Relaxed crystal structures

Pb24AlSn8Te32 (Cm), no spin, relaxed in r2SCAN+rVV10:
{"group": "Cm", "cell": {"a": 18.3, "b": 18.47, "c": 15.845, "beta": 125.11}, "sites": [["Al", "2a", 0.5698, 0, 0.4587], ["Pb", "2a", 0.1265, 0, -0.0017], ["Pb", "2a", 0.3687, 0, -0.0107], ["Pb", "2a", 0.6236, 0, -0.0023], ["Pb", "2a", 0.8772, 0, 0.0028], ["Pb", "4b", 0.1228, 0.2512, -0.0045], ["Pb", "4b", 0.3734, 0.2512, -0.0047], ["Te", "4b", -0.0007, 0.124, -0.0006], ["Te", "4b", 0.2497, 0.126, -0.0002], ["Te", "4b", 0.4977, 0.1254, -0.001], ["Te", "4b", 0.7487, 0.125, 0.0013], ["Te", "2a", 0.2533, 0, 0.2567], ["Te", "2a", 0.501, 0, 0.2563], ["Te", "2a", 0.7487, 0, 0.257], ["Te", "2a", 0.0013, 0, 0.2584], ["Te", "4b", 0.2494, 0.2488, 0.252], ["Te", "4b", 0.4985, 0.2527, 0.252], ["Pb", "4b", 0.1243, 0.1241, 0.2485], ["Pb", "4b", 0.3707, 0.1284, 0.2445], ["Pb", "4b", 0.6224, 0.1268, 0.2481], ["Pb", "4b", 0.8722, 0.1237, 0.2482], ["Sn", "2a", 0.3761, 0, 0.4964], ["Sn", "2a", 0.7491, 0, 0.5626], ["Sn", "2a", 0.8813, 0, 0.4994], ["Sn", "2a", 0.1281, 0, 0.4957], ["Sn", "4b", 0.3771, 0.2507, 0.4953], ["Sn", "4b", 0.6231, 0.2598, 0.4948], ["Te", "4b", 0.2445, 0.12, 0.4991], ["Te", "4b", 0.5058, 0.1158, 0.4985], ["Te", "4b", 0.746, 0.1533, 0.4928], ["Te", "4b", -0.0096, 0.124, 0.5004], ["Te", "2a", 0.4975, 0, 0.7496], ["Te", "2a", 0.7513, 0, 0.7616], ["Te", "2a", 1.0073, 0, 0.7547], ["Te", "2a", 0.2487, 0, 0.7487], ["Te", "4b", 0.4982, 0.2496, 0.747], ["Te", "4b", 0.7484, 0.2478, 0.7467], ["Pb", "4b", 0.3745, 0.1257, 0.7484], ["Pb", "4b", 0.6259, 0.1226, 0.7498], ["Pb", "4b", 0.8797, 0.1274, 0.7516], ["Pb", "4b", 0.1253, 0.1254, 0.7486]]}

Pb24MgSn8Te32 (Cm), no spin, relaxed in r2SCAN+rVV10:
{"group": "Cm", "cell": {"a": 18.359, "b": 18.425, "c": 15.794, "beta": 124.84}, "sites": [["Mg", "2a", 0.5602, 0, 0.4532], ["Pb", "2a", 0.1323, 0, 0.0071], ["Pb", "2a", 0.3709, 0, -0.0086], ["Pb", "2a", 0.6285, 0, 0.0067], ["Pb", "2a", 0.8797, 0, 0.0055], ["Pb", "4b", 0.1254, 0.2509, -0.0015], ["Pb", "4b", 0.3768, 0.252, 0.0003], ["Te", "4b", -0.0006, 0.1237, -0.002], ["Te", "4b", 0.2497, 0.1261, -0.0015], ["Te", "4b", 0.4966, 0.1261, -0.0038], ["Te", "4b", 0.748, 0.1246, -0.0001], ["Te", "2a", 0.2518, 0, 0.2539], ["Te", "2a", 0.496, 0, 0.244], ["Te", "2a", 0.7467, 0, 0.2551], ["Te", "2a", -0.0002, 0, 0.2558], ["Te", "4b", 0.2477, 0.2489, 0.2493], ["Te", "4b", 0.4967, 0.2529, 0.2496], ["Pb", "4b", 0.1261, 0.1239, 0.2503], ["Pb", "4b", 0.3728, 0.129, 0.247], ["Pb", "4b", 0.622, 0.126, 0.2478], ["Pb", "4b", 0.8731, 0.1235, 0.2503], ["Sn", "2a", 0.3817, 0, 0.5054], ["Sn", "2a", 0.7442, 0, 0.566], ["Sn", "2a", 0.8882, 0, 0.5168], ["Sn", "2a", 0.1296, 0, 0.4984], ["Sn", "4b", 0.3775, 0.2513, 0.4983], ["Sn", "4b", 0.6266, 0.2583, 0.5004], ["Te", "4b", 0.2435, 0.1208, 0.4979], ["Te", "4b", 0.4984, 0.1225, 0.4988], ["Te", "4b", 0.7431, 0.1511, 0.4904], ["Te", "4b", -0.0098, 0.1231, 0.5007], ["Te", "2a", 0.497, 0, 0.7467], ["Te", "2a", 0.7493, 0, 0.7616], ["Te", "2a", 0.0123, 0, 0.7547], ["Te", "2a", 0.2487, 0, 0.7445], ["Te", "4b", 0.4972, 0.2514, 0.7445], ["Te", "4b", 0.7497, 0.2464, 0.7443], ["Pb", "4b", 0.3769, 0.126, 0.7491], ["Pb", "4b", 0.6254, 0.125, 0.7488], ["Pb", "4b", 0.8818, 0.1232, 0.7509], ["Pb", "4b", 0.1305, 0.1268, 0.7501]]}
